Relaxed structures from a DFT study of these cases:
- tricarbonyl(trimethylenemethane)ruthenium adsorbed on a full inhibitor layer of HCOOH (bound by HCOOH → CHO2* + ½ H2; 5.6 per nm²) on bare TiN(100)
- the reaction [CHO2]* + Ru(tmm)(CO)3 → [CHO2]Ru(tmm)(CO)2* + CO (Ru(tmm)(CO)3 = tricarbonyl(trimethylenemethane)ruthenium) at a full inhibitor layer of HCOOH (bound by HCOOH → CHO2* + ½ H2; 5.6 per nm²) on bare TiN(100)
- the reaction Ru(tmm)(CO)3 → Ru(tmm)(CO)2* + CO* (Ru(tmm)(CO)3 = tricarbonyl(trimethylenemethane)ruthenium) at a full inhibitor layer of HCOOH (bound by HCOOH → CHO2* + ½ H2; 5.6 per nm²) on bare TiN(100)
- tricarbonyl(trimethylenemethane)ruthenium adsorbed on a full inhibitor layer of HCOOH (bound by HCOOH → CHO2* + ½ H2; 5.6 per nm²), less one molecule per cell, on bare TiN(100)
- the reaction Ru(tmm)(CO)3 → Ru(tmm)(CO)2* + CO* (Ru(tmm)(CO)3 = tricarbonyl(trimethylenemethane)ruthenium) at a full inhibitor layer of HCOOH (bound by HCOOH → CHO2* + ½ H2; 5.6 per nm²), less one molecule per cell, on bare TiN(100)
- the reaction [CHO2]* + Ru(tmm)(CO)3 → [CHO2]Ru(tmm)(CO)2* + CO (Ru(tmm)(CO)3 = tricarbonyl(trimethylenemethane)ruthenium) at a full inhibitor layer of HCOOH (bound by HCOOH → CHO2* + ½ H2; 5.6 per nm²), less one molecule per cell, on bare TiN(100)

They can include metastable forms and reference structures, such as a clean host or a free molecule. Learned potentials proposed many of the starting structures, and made any amorphous part.

A slab (C17H16N80O23RuTi80), relaxed in r2SCAN+rVV10 with the first 80 atoms held:
217
Lattice="13.3585 0 0 0 13.3585 0 0 0 30" pbc="T T F"
N 0 0 6
N 6.679 0 6
Ti 4.676 0.668 6
Ti 11.355 0.668 6
N 2.672 1.336 6
N 9.351 1.336 6
Ti 0.668 2.004 6
Ti 7.347 2.004 6
N 5.343 2.672 6
N 12.023 2.672 6
Ti 3.34 3.34 6
Ti 10.019 3.34 6
N 1.336 4.008 6
N 8.015 4.008 6
Ti 6.011 4.676 6
Ti 12.691 4.676 6
N 4.008 5.343 6
N 10.687 5.343 6
Ti 2.004 6.011 6
Ti 8.683 6.011 6
N 0 6.679 6
N 6.679 6.679 6
Ti 4.676 7.347 6
Ti 11.355 7.347 6
N 2.672 8.015 6
N 9.351 8.015 6
Ti 0.668 8.683 6
Ti 7.347 8.683 6
N 5.343 9.351 6
N 12.023 9.351 6
Ti 3.34 10.019 6
Ti 10.019 10.019 6
N 1.336 10.687 6
N 8.015 10.687 6
Ti 6.011 11.355 6
Ti 12.691 11.355 6
N 4.008 12.023 6
N 10.687 12.023 6
Ti 2.004 12.691 6
Ti 8.683 12.691 6
Ti 0 0 8.112
Ti 6.679 0 8.112
N 4.676 0.668 8.112
N 11.355 0.668 8.112
Ti 2.672 1.336 8.112
Ti 9.351 1.336 8.112
N 0.668 2.004 8.112
N 7.347 2.004 8.112
Ti 5.343 2.672 8.112
Ti 12.023 2.672 8.112
N 3.34 3.34 8.112
N 10.019 3.34 8.112
Ti 1.336 4.008 8.112
Ti 8.015 4.008 8.112
N 6.011 4.676 8.112
N 12.691 4.676 8.112
Ti 4.008 5.343 8.112
Ti 10.687 5.343 8.112
N 2.004 6.011 8.112
N 8.683 6.011 8.112
Ti 0 6.679 8.112
Ti 6.679 6.679 8.112
N 4.676 7.347 8.112
N 11.355 7.347 8.112
Ti 2.672 8.015 8.112
Ti 9.351 8.015 8.112
N 0.668 8.683 8.112
N 7.347 8.683 8.112
Ti 5.343 9.351 8.112
Ti 12.023 9.351 8.112
N 3.34 10.019 8.112
N 10.019 10.019 8.112
Ti 1.336 10.687 8.112
Ti 8.015 10.687 8.112
N 6.011 11.355 8.112
N 12.691 11.355 8.112
Ti 4.008 12.023 8.112
Ti 10.687 12.023 8.112
N 2.004 12.691 8.112
N 8.683 12.691 8.112
Ti 4.67 0.667 10.219
Ti 11.353 0.663 10.215
N 2.672 1.34 10.25
Ti 0.67 2.008 10.215
Ti 7.354 2.005 10.219
Ti 3.351 3.346 10.222
Ti 10.026 3.337 10.22
Ti 6.023 4.672 10.221
Ti 12.696 4.681 10.236
Ti 2.008 6.011 10.226
Ti 8.689 6.013 10.228
Ti 11.362 7.343 10.236
Ti 4.674 7.352 10.226
Ti 0.661 8.688 10.237
Ti 7.347 8.678 10.224
Ti 3.334 10.016 10.23
Ti 10.015 10.021 10.225
Ti 6 11.358 10.221
Ti 12.685 11.35 10.241
Ti 1.996 12.694 10.222
Ti 8.673 12.684 10.222
N 6.674 0.002 10.252
N 13.355 -0.001 10.253
N 9.351 1.331 10.25
N 5.35 2.669 10.252
N 12.026 2.673 10.25
N 1.341 4.01 10.255
N 8.024 4.007 10.254
N 4.016 5.346 10.255
N 10.692 5.341 10.261
N 0.005 6.68 10.265
N 6.68 6.678 10.256
N 2.668 8.016 10.259
N 9.354 8.014 10.255
N 5.342 9.352 10.257
N 12.018 9.351 10.266
N 1.331 10.689 10.262
N 8.007 10.684 10.254
N 3.999 12.023 10.254
N 10.682 12.021 10.256
N 11.348 0.662 12.246
N 0.674 2.013 12.246
N 4.647 0.663 12.287
N 7.377 2.009 12.286
N 10.039 3.309 12.286
N 3.381 3.352 12.285
N 6.039 4.65 12.289
N 2.026 5.989 12.291
N 8.677 6.029 12.298
N 11.368 7.321 12.303
N 4.667 7.369 12.297
N 0.653 8.71 12.305
N 7.355 8.661 12.293
N 3.347 10 12.298
N 9.995 10.041 12.291
N 5.985 11.381 12.288
N 1.984 12.723 12.291
N 8.643 12.678 12.286
Ti 6.661 0.004 12.361
Ti 13.348 0.008 12.357
Ti 9.354 1.32 12.356
Ti 2.67 1.35 12.355
Ti 5.363 2.667 12.361
Ti 12.031 2.673 12.352
Ti 1.352 4.007 12.366
Ti 8.038 4.003 12.366
N 12.702 4.671 12.366
Ti 4.03 5.34 12.365
Ti 10.698 5.335 12.379
Ti 0.01 6.673 12.384
Ti 6.682 6.675 12.368
Ti 2.672 8.016 12.373
Ti 9.347 8.013 12.361
Ti 5.341 9.354 12.372
Ti 12.009 9.356 12.382
Ti 1.325 10.698 12.378
Ti 7.994 10.691 12.365
N 12.68 11.361 12.378
Ti 3.988 12.028 12.363
Ti 10.671 12.022 12.367
O 6.494 0.317 14.384
O 13.192 0.356 14.382
O 9.462 0.98 14.384
O 2.568 1.685 14.384
O 5.537 2.358 14.385
O 12.168 2.362 14.378
O 1.593 3.717 14.389
O 8.36 4.13 14.387
O 10.368 5.154 14.394
O 4.358 5.473 14.388
O 6.364 6.503 14.388
O 0.348 6.841 14.402
O 2.365 7.848 14.391
O 9.64 8.153 14.377
O 11.654 9.169 14.414
O 5.667 9.522 14.389
O 7.67 10.553 14.376
O 1.681 10.861 14.389
O 3.685 11.889 14.387
O 10.443 12.309 14.395
C 6.019 1.339 14.944
C 12.672 1.357 14.938
C 2.149 2.734 14.941
C 5.366 5.981 14.948
C 6.671 10.042 14.946
C 2.687 11.367 14.949
C 9.892 13.297 14.946
C 9.368 4.634 14.951
C 1.36 7.342 14.957
C 10.649 8.633 14.952
H 12.657 11.072 15.743
H 6.027 1.342 16.043
H 12.654 1.354 16.04
H 2.272 2.791 16.032
H 9.374 4.615 16.049
H 5.374 5.965 16.046
H 10.65 8.575 16.049
H 6.678 10.05 16.043
H 2.693 11.352 16.048
H 9.786 13.251 16.04
H 1.368 7.34 16.056
H 0.137 12.487 16.55
C 13.097 11.485 16.641
H 12.605 8.887 16.872
O 9.163 10.614 17.175
C 0.319 10.608 17.608
C 10.184 10.81 17.656
C 13.016 9.351 17.759
Ru 11.871 11.153 18.487
H 13.329 8.686 18.555
C 0.727 11.231 18.829
H 1.135 12.234 18.793
C 11.538 13 18.817
O 11.377 0.767 18.968
H 1.068 10.607 19.646
C 11.392 10.472 20.214
O 11.14 10.052 21.248

A slab (C17H16N80O23RuTi80), relaxed in r2SCAN+rVV10 with the first 80 atoms held:
217
Lattice="13.3585 0 0 0 13.3585 0 0 0 30" pbc="T T F"
N 0 0 6
N 6.679 0 6
Ti 4.676 0.668 6
Ti 11.355 0.668 6
N 2.672 1.336 6
N 9.351 1.336 6
Ti 0.668 2.004 6
Ti 7.347 2.004 6
N 5.343 2.672 6
N 12.023 2.672 6
Ti 3.34 3.34 6
Ti 10.019 3.34 6
N 1.336 4.008 6
N 8.015 4.008 6
Ti 6.011 4.676 6
Ti 12.691 4.676 6
N 4.008 5.343 6
N 10.687 5.343 6
Ti 2.004 6.011 6
Ti 8.683 6.011 6
N 0 6.679 6
N 6.679 6.679 6
Ti 4.676 7.347 6
Ti 11.355 7.347 6
N 2.672 8.015 6
N 9.351 8.015 6
Ti 0.668 8.683 6
Ti 7.347 8.683 6
N 5.343 9.351 6
N 12.023 9.351 6
Ti 3.34 10.019 6
Ti 10.019 10.019 6
N 1.336 10.687 6
N 8.015 10.687 6
Ti 6.011 11.355 6
Ti 12.691 11.355 6
N 4.008 12.023 6
N 10.687 12.023 6
Ti 2.004 12.691 6
Ti 8.683 12.691 6
Ti 0 0 8.112
Ti 6.679 0 8.112
N 4.676 0.668 8.112
N 11.355 0.668 8.112
Ti 2.672 1.336 8.112
Ti 9.351 1.336 8.112
N 0.668 2.004 8.112
N 7.347 2.004 8.112
Ti 5.343 2.672 8.112
Ti 12.023 2.672 8.112
N 3.34 3.34 8.112
N 10.019 3.34 8.112
Ti 1.336 4.008 8.112
Ti 8.015 4.008 8.112
N 6.011 4.676 8.112
N 12.691 4.676 8.112
Ti 4.008 5.343 8.112
Ti 10.687 5.343 8.112
N 2.004 6.011 8.112
N 8.683 6.011 8.112
Ti 0 6.679 8.112
Ti 6.679 6.679 8.112
N 4.676 7.347 8.112
N 11.355 7.347 8.112
Ti 2.672 8.015 8.112
Ti 9.351 8.015 8.112
N 0.668 8.683 8.112
N 7.347 8.683 8.112
Ti 5.343 9.351 8.112
Ti 12.023 9.351 8.112
N 3.34 10.019 8.112
N 10.019 10.019 8.112
Ti 1.336 10.687 8.112
Ti 8.015 10.687 8.112
N 6.011 11.355 8.112
N 12.691 11.355 8.112
Ti 4.008 12.023 8.112
Ti 10.687 12.023 8.112
N 2.004 12.691 8.112
N 8.683 12.691 8.112
Ti 4.67 0.667 10.216
Ti 11.354 0.664 10.215
N 2.672 1.34 10.249
N 9.351 1.332 10.248
Ti 0.67 2.007 10.215
Ti 7.353 2.006 10.217
Ti 3.35 3.346 10.221
Ti 10.026 3.337 10.219
Ti 6.023 4.673 10.221
Ti 12.696 4.679 10.235
Ti 2.009 6.011 10.226
Ti 8.689 6.014 10.229
Ti 11.361 7.343 10.234
Ti 4.674 7.352 10.226
Ti 0.662 8.687 10.236
Ti 7.348 8.678 10.225
Ti 3.333 10.015 10.23
Ti 10.014 10.02 10.226
Ti 6.001 11.358 10.22
Ti 12.686 11.351 10.24
Ti 1.996 12.694 10.22
Ti 8.672 12.684 10.221
N 6.674 0.003 10.251
N 5.349 2.67 10.251
N 12.026 2.673 10.253
N 1.341 4.009 10.256
N 8.024 4.008 10.254
N 4.016 5.346 10.255
N 10.692 5.341 10.261
N 0.005 6.679 10.264
N 6.68 6.678 10.257
N 2.668 8.016 10.26
N 9.354 8.014 10.258
N 5.342 9.352 10.257
N 12.018 9.351 10.264
N 1.331 10.689 10.262
N 8.007 10.684 10.254
N 3.999 12.022 10.251
N 10.682 12.021 10.256
N 13.355 13.357 10.252
N 11.348 0.661 12.247
N 0.674 2.01 12.246
N 4.647 0.664 12.283
Ti 9.351 1.325 12.349
N 7.376 2.01 12.284
N 10.039 3.309 12.286
N 3.381 3.352 12.283
N 6.038 4.65 12.289
N 2.027 5.988 12.292
N 8.677 6.029 12.3
N 11.368 7.318 12.299
N 4.666 7.369 12.298
N 0.654 8.71 12.304
N 7.356 8.661 12.297
N 3.345 10.001 12.302
N 9.995 10.042 12.292
N 5.986 11.38 12.287
N 1.985 12.722 12.288
N 8.641 12.68 12.283
Ti 6.661 0.004 12.36
Ti 13.348 0.002 12.358
Ti 2.67 1.349 12.356
Ti 5.363 2.667 12.36
Ti 12.034 2.668 12.36
Ti 1.352 4.006 12.369
Ti 8.036 4.005 12.366
N 12.702 4.668 12.367
Ti 4.03 5.342 12.365
Ti 10.698 5.332 12.38
Ti 0.008 6.67 12.382
Ti 6.682 6.676 12.369
Ti 2.669 8.016 12.375
Ti 9.35 8.013 12.368
Ti 5.339 9.354 12.368
Ti 12.014 9.358 12.379
Ti 1.33 10.7 12.377
Ti 7.991 10.689 12.364
N 12.679 11.361 12.377
Ti 3.99 12.029 12.356
Ti 10.668 12.025 12.364
O 6.487 0.314 14.383
O 13.197 0.321 14.388
O 9.444 1.004 14.378
O 2.567 1.684 14.375
O 12.181 2.333 14.383
O 5.53 2.355 14.383
O 1.593 3.714 14.387
O 8.358 4.13 14.387
O 10.369 5.148 14.394
O 4.358 5.474 14.388
O 6.363 6.504 14.39
O 0.341 6.835 14.397
O 2.352 7.854 14.397
O 9.658 8.159 14.39
O 11.674 9.164 14.389
O 5.659 9.527 14.391
O 7.666 10.555 14.39
O 1.683 10.89 14.409
O 3.694 11.909 14.38
O 10.41 12.328 14.389
C 6.004 1.333 14.944
C 12.683 1.326 14.944
C 2.147 2.728 14.94
C 5.365 5.981 14.949
C 6.658 10.049 14.949
C 9.861 13.317 14.94
C 9.368 4.628 14.951
C 1.344 7.345 14.957
C 10.674 8.648 14.95
C 2.694 11.406 14.952
H 13.155 11.154 15.782
H 5.996 1.329 16.042
H 12.67 1.322 16.045
H 2.266 2.776 16.03
H 9.376 4.605 16.049
H 5.372 5.964 16.047
H 10.689 8.623 16.049
H 6.651 10.064 16.048
H 9.741 13.27 16.033
H 1.34 7.349 16.056
H 2.709 11.424 16.051
H 11.409 11.304 16.307
C 12.429 11.068 16.58
H 1.432 10.041 17.264
O 1.908 0.438 17.353
C 12.663 10.148 17.645
C 1.095 13.12 17.795
C 0.673 10.003 18.036
O 10.868 0.723 18.544
H 10.695 10.442 18.51
Ru 13.092 11.991 18.514
C 11.721 13.315 18.562
C 11.732 10.22 18.73
H 0.909 9.409 18.911
H 11.915 9.628 19.619
C 0.28 12.098 20.35
O 0.596 12.13 21.449

A slab (C17H16N80O23RuTi80), relaxed in r2SCAN+rVV10 with the first 80 atoms held:
217
Lattice="13.3585 0 0 0 13.3585 0 0 0 30" pbc="T T F"
N 0 0 6
N 6.679 0 6
Ti 4.676 0.668 6
Ti 11.355 0.668 6
N 2.672 1.336 6
N 9.351 1.336 6
Ti 0.668 2.004 6
Ti 7.347 2.004 6
N 5.343 2.672 6
N 12.023 2.672 6
Ti 3.34 3.34 6
Ti 10.019 3.34 6
N 1.336 4.008 6
N 8.015 4.008 6
Ti 6.011 4.676 6
Ti 12.691 4.676 6
N 4.008 5.343 6
N 10.687 5.343 6
Ti 2.004 6.011 6
Ti 8.683 6.011 6
N 0 6.679 6
N 6.679 6.679 6
Ti 4.676 7.347 6
Ti 11.355 7.347 6
N 2.672 8.015 6
N 9.351 8.015 6
Ti 0.668 8.683 6
Ti 7.347 8.683 6
N 5.343 9.351 6
N 12.023 9.351 6
Ti 3.34 10.019 6
Ti 10.019 10.019 6
N 1.336 10.687 6
N 8.015 10.687 6
Ti 6.011 11.355 6
Ti 12.691 11.355 6
N 4.008 12.023 6
N 10.687 12.023 6
Ti 2.004 12.691 6
Ti 8.683 12.691 6
Ti 0 0 8.112
Ti 6.679 0 8.112
N 4.676 0.668 8.112
N 11.355 0.668 8.112
Ti 2.672 1.336 8.112
Ti 9.351 1.336 8.112
N 0.668 2.004 8.112
N 7.347 2.004 8.112
Ti 5.343 2.672 8.112
Ti 12.023 2.672 8.112
N 3.34 3.34 8.112
N 10.019 3.34 8.112
Ti 1.336 4.008 8.112
Ti 8.015 4.008 8.112
N 6.011 4.676 8.112
N 12.691 4.676 8.112
Ti 4.008 5.343 8.112
Ti 10.687 5.343 8.112
N 2.004 6.011 8.112
N 8.683 6.011 8.112
Ti 0 6.679 8.112
Ti 6.679 6.679 8.112
N 4.676 7.347 8.112
N 11.355 7.347 8.112
Ti 2.672 8.015 8.112
Ti 9.351 8.015 8.112
N 0.668 8.683 8.112
N 7.347 8.683 8.112
Ti 5.343 9.351 8.112
Ti 12.023 9.351 8.112
N 3.34 10.019 8.112
N 10.019 10.019 8.112
Ti 1.336 10.687 8.112
Ti 8.015 10.687 8.112
N 6.011 11.355 8.112
N 12.691 11.355 8.112
Ti 4.008 12.023 8.112
Ti 10.687 12.023 8.112
N 2.004 12.691 8.112
N 8.683 12.691 8.112
Ti 4.669 0.666 10.219
Ti 11.353 0.664 10.215
N 2.672 1.34 10.25
N 9.351 1.332 10.247
Ti 0.67 2.008 10.215
Ti 7.352 2.006 10.218
Ti 3.351 3.346 10.222
Ti 10.026 3.338 10.219
Ti 6.023 4.673 10.221
Ti 12.696 4.68 10.235
Ti 2.009 6.011 10.226
Ti 8.689 6.014 10.229
Ti 11.362 7.343 10.235
Ti 4.674 7.352 10.226
Ti 0.662 8.687 10.236
Ti 7.348 8.679 10.226
Ti 3.333 10.016 10.231
Ti 10.014 10.02 10.226
Ti 6 11.357 10.222
Ti 12.686 11.351 10.238
Ti 1.997 12.693 10.222
Ti 8.671 12.684 10.221
N 6.673 0.002 10.252
N 5.349 2.67 10.252
N 12.026 2.673 10.252
N 1.341 4.01 10.255
N 8.024 4.008 10.254
N 4.016 5.346 10.255
N 10.692 5.342 10.26
N 0.005 6.68 10.264
N 6.681 6.678 10.257
N 2.669 8.016 10.26
N 9.354 8.015 10.257
N 5.342 9.352 10.258
N 12.018 9.351 10.263
N 1.331 10.689 10.262
N 8.007 10.684 10.255
N 3.999 12.022 10.255
N 10.682 12.021 10.255
N 13.355 13.357 10.252
N 11.348 0.661 12.245
N 0.675 2.012 12.246
N 4.646 0.662 12.287
Ti 9.352 1.325 12.35
N 7.376 2.01 12.285
N 10.04 3.309 12.285
N 3.381 3.352 12.285
N 6.039 4.65 12.29
N 2.027 5.988 12.29
N 8.678 6.029 12.3
N 11.37 7.319 12.299
N 4.667 7.369 12.298
N 0.654 8.71 12.303
N 7.356 8.661 12.298
N 3.345 10 12.304
N 9.997 10.042 12.294
N 5.985 11.38 12.292
N 1.984 12.722 12.29
N 8.64 12.68 12.282
Ti 6.66 0.003 12.36
Ti 13.347 0.002 12.358
Ti 2.67 1.35 12.355
Ti 5.364 2.667 12.36
Ti 12.034 2.67 12.357
Ti 1.353 4.008 12.366
Ti 8.037 4.004 12.366
N 12.702 4.669 12.367
Ti 4.031 5.341 12.364
Ti 10.698 5.332 12.378
Ti 0.008 6.671 12.381
Ti 6.683 6.676 12.368
Ti 2.67 8.017 12.373
Ti 9.351 8.014 12.364
Ti 5.341 9.354 12.37
Ti 12.014 9.361 12.377
Ti 1.325 10.698 12.38
Ti 7.992 10.689 12.364
N 12.679 11.361 12.374
Ti 3.986 12.027 12.366
Ti 10.668 12.023 12.366
O 6.494 0.314 14.386
O 13.205 0.336 14.382
O 9.454 1.002 14.372
O 2.569 1.687 14.383
O 12.181 2.343 14.38
O 5.535 2.355 14.386
O 1.594 3.719 14.388
O 8.362 4.127 14.387
O 10.372 5.147 14.394
O 4.358 5.475 14.389
O 6.364 6.506 14.39
O 0.345 6.835 14.397
O 2.358 7.85 14.392
O 9.671 8.149 14.387
O 11.689 9.161 14.401
O 5.666 9.524 14.394
O 7.676 10.548 14.395
O 1.655 10.879 14.402
O 3.669 11.894 14.39
O 10.408 12.319 14.381
C 6.015 1.335 14.945
C 12.696 1.343 14.939
C 2.15 2.736 14.941
C 5.364 5.985 14.949
C 10.699 8.611 14.946
C 9.869 13.313 14.932
C 9.374 4.623 14.951
C 1.351 7.343 14.955
C 6.669 10.037 14.953
C 2.664 11.39 14.956
H 6.016 1.336 16.044
H 12.703 1.35 16.04
H 2.272 2.793 16.032
H 9.386 4.592 16.049
H 5.37 5.974 16.048
H 10.732 8.519 16.041
H 9.761 13.263 16.024
H 1.354 7.345 16.054
H 6.667 10.041 16.053
H 2.666 11.395 16.055
O 12.448 11.504 16.37
H 9.587 10.547 16.753
C 13.212 11.011 17.066
C 9.464 11.099 17.679
H 8.683 11.85 17.679
H 11.144 9.001 18.07
O 10.983 1.437 18.248
C 11.198 0.309 18.312
Ru 11.436 11.806 18.54
C 10.964 9.637 18.928
C 9.854 10.527 18.922
C 12.852 11.991 19.783
H 11.337 9.272 19.876
C 9.901 11.488 20.002
H 9.153 12.272 20.03
O 0.281 12.094 20.61
H 10.266 11.163 20.969

A slab (C17H16N80O23RuTi80), relaxed in r2SCAN+rVV10 with the first 80 atoms held:
217
Lattice="13.3585 0 0 0 13.3585 0 0 0 30" pbc="T T F"
N 0 0 6
N 6.679 0 6
Ti 4.676 0.668 6
Ti 11.355 0.668 6
N 2.672 1.336 6
N 9.351 1.336 6
Ti 0.668 2.004 6
Ti 7.347 2.004 6
N 5.343 2.672 6
N 12.023 2.672 6
Ti 3.34 3.34 6
Ti 10.019 3.34 6
N 1.336 4.008 6
N 8.015 4.008 6
Ti 6.011 4.676 6
Ti 12.691 4.676 6
N 4.008 5.343 6
N 10.687 5.343 6
Ti 2.004 6.011 6
Ti 8.683 6.011 6
N 0 6.679 6
N 6.679 6.679 6
Ti 4.676 7.347 6
Ti 11.355 7.347 6
N 2.672 8.015 6
N 9.351 8.015 6
Ti 0.668 8.683 6
Ti 7.347 8.683 6
N 5.343 9.351 6
N 12.023 9.351 6
Ti 3.34 10.019 6
Ti 10.019 10.019 6
N 1.336 10.687 6
N 8.015 10.687 6
Ti 6.011 11.355 6
Ti 12.691 11.355 6
N 4.008 12.023 6
N 10.687 12.023 6
Ti 2.004 12.691 6
Ti 8.683 12.691 6
Ti 0 0 8.112
Ti 6.679 0 8.112
N 4.676 0.668 8.112
N 11.355 0.668 8.112
Ti 2.672 1.336 8.112
Ti 9.351 1.336 8.112
N 0.668 2.004 8.112
N 7.347 2.004 8.112
Ti 5.343 2.672 8.112
Ti 12.023 2.672 8.112
N 3.34 3.34 8.112
N 10.019 3.34 8.112
Ti 1.336 4.008 8.112
Ti 8.015 4.008 8.112
N 6.011 4.676 8.112
N 12.691 4.676 8.112
Ti 4.008 5.343 8.112
Ti 10.687 5.343 8.112
N 2.004 6.011 8.112
N 8.683 6.011 8.112
Ti 0 6.679 8.112
Ti 6.679 6.679 8.112
N 4.676 7.347 8.112
N 11.355 7.347 8.112
Ti 2.672 8.015 8.112
Ti 9.351 8.015 8.112
N 0.668 8.683 8.112
N 7.347 8.683 8.112
Ti 5.343 9.351 8.112
Ti 12.023 9.351 8.112
N 3.34 10.019 8.112
N 10.019 10.019 8.112
Ti 1.336 10.687 8.112
Ti 8.015 10.687 8.112
N 6.011 11.355 8.112
N 12.691 11.355 8.112
Ti 4.008 12.023 8.112
Ti 10.687 12.023 8.112
N 2.004 12.691 8.112
N 8.683 12.691 8.112
Ti 4.67 0.666 10.219
Ti 11.353 0.664 10.215
N 9.351 1.332 10.247
Ti 0.67 2.008 10.215
Ti 7.353 2.005 10.218
Ti 3.351 3.346 10.222
Ti 10.026 3.338 10.219
Ti 6.024 4.672 10.221
Ti 12.696 4.68 10.235
Ti 2.008 6.01 10.224
Ti 8.69 6.014 10.231
Ti 11.36 7.344 10.237
Ti 4.674 7.35 10.224
Ti 0.661 8.687 10.236
Ti 7.349 8.678 10.226
Ti 3.332 10.016 10.227
Ti 10.013 10.021 10.229
Ti 6 11.358 10.221
Ti 12.685 11.351 10.239
Ti 1.996 12.693 10.221
Ti 8.672 12.683 10.224
N 6.674 0.002 10.252
N 2.672 1.34 10.25
N 5.349 2.669 10.252
N 12.027 2.673 10.251
N 1.341 4.009 10.255
N 8.024 4.008 10.254
N 4.016 5.345 10.254
N 10.692 5.342 10.261
N 0.004 6.68 10.263
N 6.681 6.678 10.257
N 2.668 8.015 10.258
N 9.355 8.015 10.26
N 5.341 9.351 10.253
N 12.017 9.351 10.264
N 1.33 10.689 10.261
N 8.006 10.684 10.257
N 3.999 12.022 10.254
N 10.681 12.021 10.257
N 13.355 13.357 10.253
N 11.349 0.663 12.245
N 0.676 2.012 12.246
N 4.647 0.662 12.288
Ti 9.351 1.326 12.348
N 7.377 2.01 12.286
N 10.04 3.31 12.285
N 3.381 3.352 12.284
N 6.039 4.649 12.29
N 2.027 5.987 12.288
N 8.678 6.03 12.303
N 11.369 7.321 12.304
N 4.666 7.367 12.295
N 0.654 8.709 12.303
N 7.355 8.66 12.298
N 3.345 9.999 12.295
N 9.994 10.043 12.299
N 5.984 11.38 12.29
N 1.984 12.722 12.289
N 8.642 12.679 12.293
Ti 6.663 0.003 12.362
Ti 13.347 0.001 12.358
Ti 2.67 1.351 12.356
Ti 5.365 2.666 12.361
Ti 12.035 2.671 12.355
Ti 1.353 4.009 12.365
Ti 8.037 4.005 12.366
N 12.702 4.67 12.366
Ti 4.032 5.34 12.364
Ti 10.698 5.332 12.381
Ti 0.006 6.671 12.381
Ti 6.684 6.677 12.369
Ti 2.668 8.014 12.371
Ti 9.354 8.015 12.371
Ti 5.333 9.35 12.359
Ti 12.015 9.363 12.378
Ti 1.327 10.696 12.379
Ti 7.987 10.686 12.368
N 12.679 11.362 12.374
Ti 3.988 12.028 12.365
Ti 10.664 12.026 12.366
O 6.505 0.317 14.387
O 13.208 0.341 14.386
O 9.486 1.028 14.374
O 2.573 1.694 14.384
O 5.541 2.355 14.386
O 12.195 2.354 14.382
O 1.598 3.725 14.387
O 8.359 4.124 14.389
O 10.37 5.143 14.397
O 4.359 5.476 14.387
O 6.363 6.509 14.389
O 0.349 6.824 14.395
O 2.364 7.835 14.389
O 9.672 8.161 14.401
O 11.683 9.182 14.405
O 5.625 9.512 14.374
O 7.635 10.533 14.397
O 1.676 10.858 14.384
O 3.675 11.897 14.387
O 10.458 12.352 14.395
C 9.965 0.014 14.945
C 6.029 1.34 14.946
C 12.713 1.355 14.942
C 2.158 2.744 14.94
C 5.362 5.989 14.948
C 6.613 10.039 14.946
C 2.671 11.379 14.947
C 9.373 4.615 14.953
C 1.364 7.316 14.952
C 10.69 8.644 14.961
H 9.958 0.022 16.045
H 6.04 1.346 16.045
H 12.732 1.369 16.043
H 2.288 2.807 16.03
H 5.365 5.982 16.047
H 6.582 10.072 16.043
H 2.665 11.383 16.045
H 9.388 4.578 16.051
H 1.379 7.292 16.051
H 10.715 8.595 16.059
C 12.496 11.221 16.402
H 8.256 11.739 16.368
H 8.72 9.385 17
O 11.546 11.212 17.024
C 8.158 11.972 17.423
H 7.761 12.95 17.667
C 8.611 9.67 18.042
C 7.972 10.906 18.349
Ru 9.956 11.376 18.647
H 8.563 8.861 18.76
C 10.473 13.111 19.178
O 10.691 0.822 19.542
C 8.118 11.308 19.731
C 10.998 10.458 19.93
H 7.738 12.278 20.027
H 8.08 10.544 20.499
O 11.534 9.893 20.775
